Relaxed structures from a DFT study of AlMe3 adsorbed on bare Ni(100)

They can include metastable forms and reference structures, such as a clean host or a free molecule. Learned potentials proposed many of the starting structures, and made any amorphous part.

A slab (AlC3H9Ni64, net moment 47.6 μB), relaxed in r2SCAN+rVV10 with the first 32 atoms held:
77
Lattice="9.8011 0 0 0 9.8011 0 0 0 26" pbc="T T F"
Ni 1.225 1.225 5
Ni 3.675 1.225 5
Ni 6.126 1.225 5
Ni 8.576 1.225 5
Ni 1.225 3.675 5
Ni 3.675 3.675 5
Ni 6.126 3.675 5
Ni 8.576 3.675 5
Ni 1.225 6.126 5
Ni 3.675 6.126 5
Ni 6.126 6.126 5
Ni 8.576 6.126 5
Ni 1.225 8.576 5
Ni 3.675 8.576 5
Ni 6.126 8.576 5
Ni 8.576 8.576 5
Ni 0 0 6.733
Ni 2.45 0 6.733
Ni 4.901 0 6.733
Ni 7.351 0 6.733
Ni 0 2.45 6.733
Ni 2.45 2.45 6.733
Ni 4.901 2.45 6.733
Ni 7.351 2.45 6.733
Ni 0 4.901 6.733
Ni 2.45 4.901 6.733
Ni 4.901 4.901 6.733
Ni 7.351 4.901 6.733
Ni 0 7.351 6.733
Ni 2.45 7.351 6.733
Ni 4.901 7.351 6.733
Ni 7.351 7.351 6.733
Ni 1.212 1.231 8.469
Ni 3.676 1.221 8.491
Ni 6.114 1.214 8.509
Ni 8.566 1.226 8.479
Ni 1.229 3.683 8.501
Ni 3.672 3.686 8.51
Ni 6.106 3.684 8.503
Ni 8.581 3.664 8.479
Ni 1.25 6.109 8.509
Ni 3.694 6.136 8.522
Ni 6.103 6.129 8.513
Ni 8.589 6.121 8.476
Ni 1.225 8.567 8.479
Ni 3.687 8.58 8.505
Ni 6.122 8.579 8.501
Ni 8.585 8.58 8.47
Ni 2.407 0.007 10.137
Ni 2.432 2.414 10.131
Ni 7.36 4.886 10.144
Ni 7.391 7.34 10.141
Ni 2.437 7.369 10.141
Ni 4.902 2.437 10.161
Ni 7.349 2.45 10.154
Ni 9.791 2.445 10.154
Ni 9.794 4.901 10.166
Ni 0.004 7.352 10.156
Ni 7.376 9.798 10.151
Ni 9.793 9.797 10.157
Ni 4.901 0.025 10.277
Ni 2.442 4.907 10.267
Ni 4.881 4.916 10.334
Ni 4.943 7.403 10.33
H 2.592 4.543 11.945
Al 6.294 6.074 11.887
H 4.497 9.672 11.949
C 3.734 4.701 11.954
C 4.721 8.541 11.955
H 4.06 3.773 12.439
H 3.809 8.167 12.438
H 3.829 5.518 12.677
H 5.547 8.485 12.669
C 6.434 6.083 13.834
H 6.603 5.067 14.201
H 7.281 6.695 14.156
H 5.536 6.472 14.319

A slab (AlC3H9Ni64, net moment 48 μB), relaxed in r2SCAN+rVV10 with the first 32 atoms held:
77
Lattice="9.8011 0 0 0 9.8011 0 0 0 26" pbc="T T F"
Ni 1.225 1.225 5
Ni 3.675 1.225 5
Ni 6.126 1.225 5
Ni 8.576 1.225 5
Ni 1.225 3.675 5
Ni 3.675 3.675 5
Ni 6.126 3.675 5
Ni 8.576 3.675 5
Ni 1.225 6.126 5
Ni 3.675 6.126 5
Ni 6.126 6.126 5
Ni 8.576 6.126 5
Ni 1.225 8.576 5
Ni 3.675 8.576 5
Ni 6.126 8.576 5
Ni 8.576 8.576 5
Ni 0 0 6.733
Ni 2.45 0 6.733
Ni 4.901 0 6.733
Ni 7.351 0 6.733
Ni 0 2.45 6.733
Ni 2.45 2.45 6.733
Ni 4.901 2.45 6.733
Ni 7.351 2.45 6.733
Ni 0 4.901 6.733
Ni 2.45 4.901 6.733
Ni 4.901 4.901 6.733
Ni 7.351 4.901 6.733
Ni 0 7.351 6.733
Ni 2.45 7.351 6.733
Ni 4.901 7.351 6.733
Ni 7.351 7.351 6.733
Ni 1.218 1.219 8.491
Ni 3.674 1.237 8.474
Ni 6.138 1.214 8.51
Ni 8.569 1.199 8.535
Ni 1.237 3.674 8.474
Ni 3.682 3.682 8.466
Ni 6.12 3.67 8.479
Ni 8.569 3.67 8.47
Ni 1.214 6.139 8.511
Ni 3.67 6.12 8.479
Ni 6.121 6.121 8.481
Ni 8.59 6.14 8.501
Ni 1.198 8.57 8.535
Ni 3.67 8.569 8.47
Ni 6.139 8.59 8.501
Ni 8.592 8.592 8.568
Ni 2.463 2.463 10.136
Ni 7.349 2.485 10.147
Ni 9.799 2.481 10.144
Ni 7.348 4.901 10.144
Ni 9.8 4.859 10.137
Ni 2.485 7.35 10.147
Ni 4.901 7.348 10.144
Ni 7.334 7.334 10.132
Ni 2.48 9.8 10.143
Ni 4.858 9.8 10.136
Ni 4.897 2.454 10.151
Ni 2.454 4.898 10.151
Ni 4.9 4.9 10.158
Ni 0.081 0.082 10.331
Ni 7.274 0.008 10.363
Ni 0.008 7.277 10.364
H 6.318 0.337 12.022
H 0.344 6.326 12.023
Al 8.735 8.737 11.956
C 0.439 0.461 12.316
H 1.515 0.284 12.427
H 0.245 1.534 12.421
C 9.567 7.054 12.649
C 7.044 9.557 12.647
H 8.786 6.442 13.105
H 6.432 8.771 13.093
H 0.029 0.049 13.268
H 7.344 0.482 13.41
H 0.497 7.361 13.405

A slab (AlC3H9Ni64, net moment 47.6 μB), relaxed in r2SCAN+rVV10 with the first 32 atoms held:
77
Lattice="9.8011 0 0 0 9.8011 0 0 0 26" pbc="T T F"
Ni 1.225 1.225 5
Ni 3.675 1.225 5
Ni 6.126 1.225 5
Ni 8.576 1.225 5
Ni 1.225 3.675 5
Ni 3.675 3.675 5
Ni 6.126 3.675 5
Ni 8.576 3.675 5
Ni 1.225 6.126 5
Ni 3.675 6.126 5
Ni 6.126 6.126 5
Ni 8.576 6.126 5
Ni 1.225 8.576 5
Ni 3.675 8.576 5
Ni 6.126 8.576 5
Ni 8.576 8.576 5
Ni 0 0 6.733
Ni 2.45 0 6.733
Ni 4.901 0 6.733
Ni 7.351 0 6.733
Ni 0 2.45 6.733
Ni 2.45 2.45 6.733
Ni 4.901 2.45 6.733
Ni 7.351 2.45 6.733
Ni 0 4.901 6.733
Ni 2.45 4.901 6.733
Ni 4.901 4.901 6.733
Ni 7.351 4.901 6.733
Ni 0 7.351 6.733
Ni 2.45 7.351 6.733
Ni 4.901 7.351 6.733
Ni 7.351 7.351 6.733
Ni 1.212 1.231 8.469
Ni 3.677 1.221 8.491
Ni 6.114 1.214 8.508
Ni 8.566 1.226 8.479
Ni 1.229 3.683 8.501
Ni 3.672 3.686 8.51
Ni 6.106 3.684 8.503
Ni 8.581 3.664 8.479
Ni 1.25 6.109 8.509
Ni 3.694 6.136 8.521
Ni 6.102 6.128 8.512
Ni 8.589 6.121 8.476
Ni 1.224 8.567 8.48
Ni 3.687 8.58 8.504
Ni 6.122 8.579 8.501
Ni 8.585 8.58 8.471
Ni 2.407 0.007 10.137
Ni 2.433 2.414 10.131
Ni 7.36 4.886 10.144
Ni 7.391 7.34 10.141
Ni 2.437 7.369 10.141
Ni 4.902 2.437 10.16
Ni 7.348 2.45 10.154
Ni 9.791 2.445 10.154
Ni 9.794 4.901 10.166
Ni 0.004 7.352 10.157
Ni 7.376 9.798 10.151
Ni 9.793 9.797 10.158
Ni 4.901 0.025 10.277
Ni 2.442 4.907 10.267
Ni 4.881 4.916 10.334
Ni 4.943 7.403 10.33
H 2.591 4.537 11.944
Al 6.294 6.073 11.887
H 4.5 9.672 11.949
C 3.732 4.703 11.954
C 4.722 8.541 11.954
H 4.062 3.777 12.441
H 3.81 8.167 12.438
H 3.822 5.522 12.675
H 5.548 8.484 12.669
C 6.434 6.084 13.834
H 6.654 5.077 14.199
H 7.25 6.736 14.157
H 5.518 6.426 14.32

A slab (AlC3H9Ni64, net moment 47.5 μB), relaxed in r2SCAN+rVV10 with the first 32 atoms held:
77
Lattice="9.8011 0 0 0 9.8011 0 0 0 26" pbc="T T F"
Ni 1.225 1.225 5
Ni 3.675 1.225 5
Ni 6.126 1.225 5
Ni 8.576 1.225 5
Ni 1.225 3.675 5
Ni 3.675 3.675 5
Ni 6.126 3.675 5
Ni 8.576 3.675 5
Ni 1.225 6.126 5
Ni 3.675 6.126 5
Ni 6.126 6.126 5
Ni 8.576 6.126 5
Ni 1.225 8.576 5
Ni 3.675 8.576 5
Ni 6.126 8.576 5
Ni 8.576 8.576 5
Ni 0 0 6.733
Ni 2.45 0 6.733
Ni 4.901 0 6.733
Ni 7.351 0 6.733
Ni 0 2.45 6.733
Ni 2.45 2.45 6.733
Ni 4.901 2.45 6.733
Ni 7.351 2.45 6.733
Ni 0 4.901 6.733
Ni 2.45 4.901 6.733
Ni 4.901 4.901 6.733
Ni 7.351 4.901 6.733
Ni 0 7.351 6.733
Ni 2.45 7.351 6.733
Ni 4.901 7.351 6.733
Ni 7.351 7.351 6.733
Ni 1.225 1.217 8.505
Ni 3.66 1.226 8.499
Ni 6.123 1.228 8.469
Ni 8.578 1.233 8.477
Ni 1.237 3.654 8.504
Ni 3.679 3.672 8.513
Ni 6.125 3.691 8.499
Ni 8.565 3.691 8.505
Ni 1.225 6.126 8.485
Ni 3.697 6.114 8.504
Ni 6.134 6.126 8.505
Ni 8.57 6.122 8.495
Ni 1.229 8.582 8.495
Ni 3.66 8.587 8.505
Ni 6.118 8.574 8.477
Ni 8.581 8.571 8.469
Ni 4.927 0.012 10.149
Ni 7.339 2.424 10.149
Ni 9.768 2.458 10.149
Ni 0.007 7.344 10.143
Ni 4.893 7.384 10.149
Ni 7.366 7.399 10.141
Ni 9.753 9.786 10.141
Ni 7.339 0.012 10.156
Ni 4.905 2.446 10.161
Ni 0.016 4.899 10.161
Ni 2.451 4.9 10.167
Ni 2.451 7.335 10.161
Ni 2.447 2.413 10.324
Ni 4.939 4.904 10.324
Ni 7.381 4.894 10.266
Ni 2.457 9.771 10.266
H 2.032 0.101 11.917
C 2.216 1.244 11.934
Al 3.602 3.749 11.902
C 6.107 5.134 11.934
H 7.25 5.319 11.917
H 1.287 1.581 12.408
H 5.77 6.063 12.409
H 3.025 1.315 12.668
H 6.037 4.325 12.668
C 3.614 3.738 13.855
H 2.628 3.474 14.245
H 3.876 4.724 14.245
H 4.333 3.02 14.258

A slab (AlC3H9Ni64, net moment 47.5 μB), relaxed in r2SCAN+rVV10 with the first 32 atoms held:
77
Lattice="9.8011 0 0 0 9.8011 0 0 0 26" pbc="T T F"
Ni 1.225 1.225 5
Ni 3.675 1.225 5
Ni 6.126 1.225 5
Ni 8.576 1.225 5
Ni 1.225 3.675 5
Ni 3.675 3.675 5
Ni 6.126 3.675 5
Ni 8.576 3.675 5
Ni 1.225 6.126 5
Ni 3.675 6.126 5
Ni 6.126 6.126 5
Ni 8.576 6.126 5
Ni 1.225 8.576 5
Ni 3.675 8.576 5
Ni 6.126 8.576 5
Ni 8.576 8.576 5
Ni 0 0 6.733
Ni 2.45 0 6.733
Ni 4.901 0 6.733
Ni 7.351 0 6.733
Ni 0 2.45 6.733
Ni 2.45 2.45 6.733
Ni 4.901 2.45 6.733
Ni 7.351 2.45 6.733
Ni 0 4.901 6.733
Ni 2.45 4.901 6.733
Ni 4.901 4.901 6.733
Ni 7.351 4.901 6.733
Ni 0 7.351 6.733
Ni 2.45 7.351 6.733
Ni 4.901 7.351 6.733
Ni 7.351 7.351 6.733
Ni 1.233 1.223 8.476
Ni 3.691 1.236 8.505
Ni 6.122 1.231 8.495
Ni 8.571 1.22 8.469
Ni 1.228 3.679 8.469
Ni 3.691 3.676 8.499
Ni 6.126 3.668 8.505
Ni 8.574 3.683 8.476
Ni 1.226 6.141 8.499
Ni 3.672 6.123 8.513
Ni 6.114 6.105 8.504
Ni 8.587 6.142 8.505
Ni 1.217 8.576 8.505
Ni 3.654 8.564 8.504
Ni 6.127 8.577 8.485
Ni 8.582 8.572 8.495
Ni 2.458 0.033 10.149
Ni 9.787 0.048 10.141
Ni 7.399 2.436 10.141
Ni 2.424 2.462 10.149
Ni 0.012 4.874 10.149
Ni 7.384 4.908 10.149
Ni 7.345 9.795 10.143
Ni 0.012 2.462 10.155
Ni 2.446 4.896 10.161
Ni 7.335 7.35 10.161
Ni 4.9 7.351 10.166
Ni 4.899 9.786 10.161
Ni 4.894 2.421 10.266
Ni 4.904 4.863 10.324
Ni 9.771 7.345 10.266
Ni 2.412 7.354 10.324
H 5.315 2.551 11.918
C 5.13 3.693 11.935
Al 3.752 6.203 11.903
C 1.242 7.579 11.935
H 0.1 7.766 11.918
H 6.058 4.031 12.413
H 1.581 8.506 12.413
H 4.319 3.762 12.666
H 1.311 6.768 12.666
C 3.751 6.205 13.855
H 4.74 5.945 14.241
H 3.49 7.195 14.238
H 3.035 5.489 14.268

A slab (Ni64, net moment 48.1 μB), relaxed in r2SCAN+rVV10 with the first 32 atoms held:
64
Lattice="9.8011 0 0 0 9.8011 0 0 0 22" pbc="T T F"
Ni 1.225 1.225 5
Ni 3.675 1.225 5
Ni 6.126 1.225 5
Ni 8.576 1.225 5
Ni 1.225 3.675 5
Ni 3.675 3.675 5
Ni 6.126 3.675 5
Ni 8.576 3.675 5
Ni 1.225 6.126 5
Ni 3.675 6.126 5
Ni 6.126 6.126 5
Ni 8.576 6.126 5
Ni 1.225 8.576 5
Ni 3.675 8.576 5
Ni 6.126 8.576 5
Ni 8.576 8.576 5
Ni 0 0 6.733
Ni 2.45 0 6.733
Ni 4.901 0 6.733
Ni 7.351 0 6.733
Ni 0 2.45 6.733
Ni 2.45 2.45 6.733
Ni 4.901 2.45 6.733
Ni 7.351 2.45 6.733
Ni 0 4.901 6.733
Ni 2.45 4.901 6.733
Ni 4.901 4.901 6.733
Ni 7.351 4.901 6.733
Ni 0 7.351 6.733
Ni 2.45 7.351 6.733
Ni 4.901 7.351 6.733
Ni 7.351 7.351 6.733
Ni 1.224 1.225 8.498
Ni 3.675 1.224 8.495
Ni 6.126 1.224 8.497
Ni 8.576 1.225 8.501
Ni 1.224 3.675 8.496
Ni 3.675 3.675 8.492
Ni 6.127 3.676 8.495
Ni 8.576 3.676 8.499
Ni 1.224 6.127 8.498
Ni 3.675 6.127 8.495
Ni 6.127 6.126 8.496
Ni 8.576 6.127 8.5
Ni 1.224 8.577 8.501
Ni 3.675 8.576 8.498
Ni 6.126 8.576 8.5
Ni 8.576 8.576 8.503
Ni 0 0.001 10.168
Ni 2.451 0.001 10.166
Ni 4.899 0.001 10.166
Ni 7.349 0.001 10.167
Ni 0.001 2.452 10.167
Ni 2.452 2.452 10.164
Ni 4.9 2.452 10.164
Ni 7.349 2.451 10.166
Ni 0.001 4.901 10.166
Ni 2.451 4.9 10.164
Ni 4.9 4.9 10.164
Ni 7.35 4.9 10.166
Ni 4.9 7.35 10.165
Ni 0.001 7.351 10.168
Ni 2.451 7.35 10.166
Ni 7.35 7.35 10.168

A slab (AlC3H9Ni64, net moment 40 μB), relaxed in rev-vdW-DF2 with the first 32 atoms held:
77
Lattice="9.8913 0 0 0 9.8913 0 0 0 26.2392" pbc="T T F"
Ni 1.236 1.236 5.046
Ni 3.709 1.236 5.046
Ni 6.182 1.236 5.046
Ni 8.655 1.236 5.046
Ni 1.236 3.709 5.046
Ni 3.709 3.709 5.046
Ni 6.182 3.709 5.046
Ni 8.655 3.709 5.046
Ni 1.236 6.182 5.046
Ni 3.709 6.182 5.046
Ni 6.182 6.182 5.046
Ni 8.655 6.182 5.046
Ni 1.236 8.655 5.046
Ni 3.709 8.655 5.046
Ni 6.182 8.655 5.046
Ni 8.655 8.655 5.046
Ni 0 0 6.795
Ni 2.473 0 6.795
Ni 4.946 0 6.795
Ni 7.419 0 6.795
Ni 0 2.473 6.795
Ni 2.473 2.473 6.795
Ni 4.946 2.473 6.795
Ni 7.419 2.473 6.795
Ni 0 4.946 6.795
Ni 2.473 4.946 6.795
Ni 4.946 4.946 6.795
Ni 7.419 4.946 6.795
Ni 0 7.419 6.795
Ni 2.473 7.419 6.795
Ni 4.946 7.419 6.795
Ni 7.419 7.419 6.795
Ni 3.71 1.244 8.546
Ni 1.244 3.71 8.546
Ni 8.65 3.704 8.545
Ni 6.177 6.177 8.545
Ni 3.704 8.65 8.545
Ni 1.229 1.229 8.552
Ni 6.196 1.229 8.57
Ni 8.648 1.208 8.598
Ni 3.714 3.714 8.555
Ni 6.178 3.707 8.555
Ni 1.229 6.196 8.57
Ni 3.707 6.178 8.555
Ni 8.668 6.198 8.566
Ni 1.208 8.648 8.598
Ni 6.198 8.667 8.566
Ni 8.672 8.672 8.63
Ni 2.499 -0.001 10.233
Ni 4.907 -0.001 10.227
Ni -0.001 2.499 10.234
Ni 2.482 2.482 10.233
Ni 4.946 2.471 10.249
Ni 7.415 2.505 10.246
Ni -0.001 4.908 10.227
Ni 2.471 4.946 10.249
Ni 7.419 4.951 10.241
Ni 2.505 7.415 10.246
Ni 4.951 7.419 10.241
Ni 7.399 7.398 10.227
Ni 4.948 4.948 10.254
Ni 7.349 0.015 10.424
Ni 0.078 0.078 10.415
Ni 0.015 7.349 10.423
Al 8.788 8.788 12.031
H 6.394 0.339 12.17
H 0.34 6.396 12.174
C 0.456 0.456 12.384
H 1.535 0.262 12.503
H 0.272 1.538 12.496
C 9.641 7.13 12.785
C 7.128 9.64 12.782
H 8.846 6.525 13.247
H 6.522 8.845 13.242
H 0.019 0.03 13.324
H 7.466 0.465 13.549
H 0.466 7.471 13.552

A slab (AlC3H9Ni64, net moment 39.9 μB), relaxed in vdW-DF2 with the first 32 atoms held:
77
Lattice="10.2343 0 0 0 10.2343 0 0 0 27.1492" pbc="T T F"
Ni 1.279 1.279 5.221
Ni 3.837 1.279 5.221
Ni 6.397 1.279 5.221
Ni 8.955 1.279 5.221
Ni 1.279 3.837 5.221
Ni 3.837 3.837 5.221
Ni 6.397 3.837 5.221
Ni 8.955 3.837 5.221
Ni 1.279 6.397 5.221
Ni 3.837 6.397 5.221
Ni 6.397 6.397 5.221
Ni 8.955 6.397 5.221
Ni 1.279 8.955 5.221
Ni 3.837 8.955 5.221
Ni 6.397 8.955 5.221
Ni 8.955 8.955 5.221
Ni 0 0 7.031
Ni 2.558 0 7.031
Ni 5.118 0 7.031
Ni 7.676 0 7.031
Ni 0 2.558 7.031
Ni 2.558 2.558 7.031
Ni 5.118 2.558 7.031
Ni 7.676 2.558 7.031
Ni 0 5.118 7.031
Ni 2.558 5.118 7.031
Ni 5.118 5.118 7.031
Ni 7.676 5.118 7.031
Ni 0 7.676 7.031
Ni 2.558 7.676 7.031
Ni 5.118 7.676 7.031
Ni 7.676 7.676 7.031
Ni 1.257 1.257 8.892
Ni 3.834 1.282 8.853
Ni 6.406 1.279 8.86
Ni 8.973 1.257 8.891
Ni 1.282 3.834 8.853
Ni 3.842 3.842 8.856
Ni 6.396 3.839 8.86
Ni 8.952 3.833 8.854
Ni 1.279 6.406 8.86
Ni 3.839 6.396 8.86
Ni 6.394 6.394 8.858
Ni 8.957 6.403 8.854
Ni 1.257 8.973 8.89
Ni 3.833 8.952 8.854
Ni 6.403 8.957 8.854
Ni 8.978 8.978 8.872
Ni 5.113 0.002 10.59
Ni 2.568 2.568 10.589
Ni 5.119 2.555 10.601
Ni 7.672 2.567 10.598
Ni 10.232 2.584 10.59
Ni 0.002 5.114 10.591
Ni 2.555 5.119 10.602
Ni 5.119 5.119 10.609
Ni 7.679 5.125 10.601
Ni 2.567 7.672 10.598
Ni 5.125 7.679 10.601
Ni 7.686 7.686 10.596
Ni 10.217 7.672 10.626
Ni 2.584 10.232 10.59
Ni 7.671 10.217 10.627
Ni 10.207 10.207 10.944
Al 8.944 8.95 12.732
C 0.375 0.373 12.937
H 1.454 0.21 12.987
H 0.16 1.441 13.019
H 7.01 0.484 13.334
H 0.464 7.014 13.356
H 9.038 6.56 13.75
C 9.742 7.397 13.723
C 7.403 9.775 13.721
H 6.571 9.067 13.779
H 10.224 10.17 13.873
H 7.753 9.962 14.745
H 9.9 7.732 14.757

A slab (AlC3H9Ni64, net moment 38.5 μB), relaxed in rev-vdW-DF2 with the first 32 atoms held:
77
Lattice="9.8913 0 0 0 9.8913 0 0 0 26.2392" pbc="T T F"
Ni 1.236 1.236 5.046
Ni 3.709 1.236 5.046
Ni 6.182 1.236 5.046
Ni 8.655 1.236 5.046
Ni 1.236 3.709 5.046
Ni 3.709 3.709 5.046
Ni 6.182 3.709 5.046
Ni 8.655 3.709 5.046
Ni 1.236 6.182 5.046
Ni 3.709 6.182 5.046
Ni 6.182 6.182 5.046
Ni 8.655 6.182 5.046
Ni 1.236 8.655 5.046
Ni 3.709 8.655 5.046
Ni 6.182 8.655 5.046
Ni 8.655 8.655 5.046
Ni 0 0 6.795
Ni 2.473 0 6.795
Ni 4.946 0 6.795
Ni 7.419 0 6.795
Ni 0 2.473 6.795
Ni 2.473 2.473 6.795
Ni 4.946 2.473 6.795
Ni 7.419 2.473 6.795
Ni 0 4.946 6.795
Ni 2.473 4.946 6.795
Ni 4.946 4.946 6.795
Ni 7.419 4.946 6.795
Ni 0 7.419 6.795
Ni 2.473 7.419 6.795
Ni 4.946 7.419 6.795
Ni 7.419 7.419 6.795
Ni 1.225 1.241 8.543
Ni 8.661 3.698 8.547
Ni 8.665 6.178 8.544
Ni 1.234 8.647 8.546
Ni 8.663 8.66 8.542
Ni 3.716 1.231 8.554
Ni 6.171 1.226 8.571
Ni 8.645 1.237 8.558
Ni 1.242 3.719 8.568
Ni 3.705 3.723 8.566
Ni 6.161 3.718 8.568
Ni 1.258 6.166 8.571
Ni 3.724 6.19 8.593
Ni 6.154 6.186 8.587
Ni 3.723 8.656 8.562
Ni 6.175 8.657 8.571
Ni 2.433 0.009 10.219
Ni 2.462 2.438 10.225
Ni 4.944 2.474 10.238
Ni 7.428 4.924 10.225
Ni 0.007 7.417 10.25
Ni 2.461 7.444 10.23
Ni 7.464 7.413 10.232
Ni 7.444 9.888 10.244
Ni 9.887 9.888 10.247
Ni 4.94 0.026 10.35
Ni 7.414 2.475 10.252
Ni 9.885 2.473 10.251
Ni 9.878 4.944 10.252
Ni 2.463 4.947 10.351
Ni 4.907 4.958 10.426
Ni 4.982 7.489 10.423
C 3.703 4.839 12.042
Al 6.379 6.132 11.957
C 4.806 8.672 12.043
H 2.566 4.624 12.069
H 4.564 9.801 12.066
H 3.912 8.254 12.538
H 4.099 3.95 12.561
H 3.797 5.718 12.699
H 5.672 8.597 12.719
C 6.498 6.123 13.917
H 6.716 5.103 14.271
H 7.315 6.778 14.255
H 5.566 6.46 14.396

A slab (AlC3H9Ni64, net moment 38.4 μB), relaxed in vdW-DF2 with the first 32 atoms held:
77
Lattice="10.2343 0 0 0 10.2343 0 0 0 27.1492" pbc="T T F"
Ni 1.279 1.279 5.221
Ni 3.837 1.279 5.221
Ni 6.397 1.279 5.221
Ni 8.955 1.279 5.221
Ni 1.279 3.837 5.221
Ni 3.837 3.837 5.221
Ni 6.397 3.837 5.221
Ni 8.955 3.837 5.221
Ni 1.279 6.397 5.221
Ni 3.837 6.397 5.221
Ni 6.397 6.397 5.221
Ni 8.955 6.397 5.221
Ni 1.279 8.955 5.221
Ni 3.837 8.955 5.221
Ni 6.397 8.955 5.221
Ni 8.955 8.955 5.221
Ni 0 0 7.031
Ni 2.558 0 7.031
Ni 5.118 0 7.031
Ni 7.676 0 7.031
Ni 0 2.558 7.031
Ni 2.558 2.558 7.031
Ni 5.118 2.558 7.031
Ni 7.676 2.558 7.031
Ni 0 5.118 7.031
Ni 2.558 5.118 7.031
Ni 5.118 5.118 7.031
Ni 7.676 5.118 7.031
Ni 0 7.676 7.031
Ni 2.558 7.676 7.031
Ni 5.118 7.676 7.031
Ni 7.676 7.676 7.031
Ni 1.264 1.285 8.834
Ni 3.847 1.272 8.849
Ni 8.961 3.825 8.84
Ni 8.965 6.391 8.835
Ni 1.277 8.944 8.836
Ni 8.964 8.96 8.834
Ni 6.383 1.268 8.869
Ni 8.944 1.28 8.851
Ni 1.288 3.85 8.866
Ni 3.836 3.861 8.871
Ni 6.368 3.855 8.869
Ni 1.308 6.375 8.87
Ni 3.861 6.408 8.907
Ni 6.353 6.402 8.903
Ni 3.859 8.954 8.866
Ni 6.387 8.954 8.873
Ni 2.508 0.009 10.555
Ni 2.546 2.514 10.561
Ni 5.117 2.564 10.579
Ni 7.67 2.562 10.593
Ni 10.226 2.559 10.597
Ni 7.686 5.09 10.574
Ni 10.219 5.115 10.594
Ni 0.009 7.674 10.591
Ni 2.542 7.706 10.57
Ni 7.731 7.667 10.585
Ni 7.707 10.232 10.586
Ni 10.228 10.229 10.592
Ni 5.115 0.041 10.698
Ni 2.545 5.121 10.702
Ni 5.062 5.146 10.859
Ni 5.182 7.777 10.853
Al 6.67 6.337 12.329
H 2.738 4.766 12.544
C 3.838 4.992 12.531
C 4.967 8.964 12.536
H 4.71 10.055 12.544
H 4.282 4.124 13.027
H 4.101 8.492 13.008
H 3.946 5.878 13.156
H 5.843 8.88 13.178
C 6.815 6.332 14.302
H 7.594 7.026 14.631
H 7.084 5.333 14.655
H 5.876 6.622 14.781

A slab (Ni64, net moment 40.5 μB), relaxed in vdW-DF2 with the first 32 atoms held:
64
Lattice="10.2343 0 0 0 10.2343 0 0 0 27.1492" pbc="T T F"
Ni 1.279 1.279 5.221
Ni 3.837 1.279 5.221
Ni 6.397 1.279 5.221
Ni 8.955 1.279 5.221
Ni 1.279 3.837 5.221
Ni 3.837 3.837 5.221
Ni 6.397 3.837 5.221
Ni 8.955 3.837 5.221
Ni 1.279 6.397 5.221
Ni 3.837 6.397 5.221
Ni 6.397 6.397 5.221
Ni 8.955 6.397 5.221
Ni 1.279 8.955 5.221
Ni 3.837 8.955 5.221
Ni 6.397 8.955 5.221
Ni 8.955 8.955 5.221
Ni 0 0 7.031
Ni 2.558 0 7.031
Ni 5.118 0 7.031
Ni 7.676 0 7.031
Ni 0 2.558 7.031
Ni 2.558 2.558 7.031
Ni 5.118 2.558 7.031
Ni 7.676 2.558 7.031
Ni 0 5.118 7.031
Ni 2.558 5.118 7.031
Ni 5.118 5.118 7.031
Ni 7.676 5.118 7.031
Ni 0 7.676 7.031
Ni 2.558 7.676 7.031
Ni 5.118 7.676 7.031
Ni 7.676 7.676 7.031
Ni 1.279 1.279 8.865
Ni 3.838 1.279 8.864
Ni 6.397 1.279 8.865
Ni 8.955 1.279 8.865
Ni 1.279 3.838 8.864
Ni 3.838 3.838 8.864
Ni 6.396 3.838 8.864
Ni 8.955 3.838 8.864
Ni 1.279 6.397 8.864
Ni 3.838 6.397 8.864
Ni 6.396 6.397 8.865
Ni 8.955 6.397 8.864
Ni 1.279 8.955 8.864
Ni 3.838 8.955 8.864
Ni 6.396 8.955 8.864
Ni 8.955 8.955 8.865
Ni 0 0 10.61
Ni 2.559 0 10.61
Ni 5.117 0 10.61
Ni 7.675 0 10.611
Ni 0 2.559 10.61
Ni 2.559 2.559 10.61
Ni 5.117 2.559 10.61
Ni 7.676 2.559 10.61
Ni 0 5.117 10.61
Ni 2.559 5.117 10.61
Ni 5.117 5.117 10.61
Ni 7.676 5.117 10.61
Ni 0 7.676 10.61
Ni 2.558 7.676 10.61
Ni 5.117 7.676 10.61
Ni 7.676 7.676 10.61
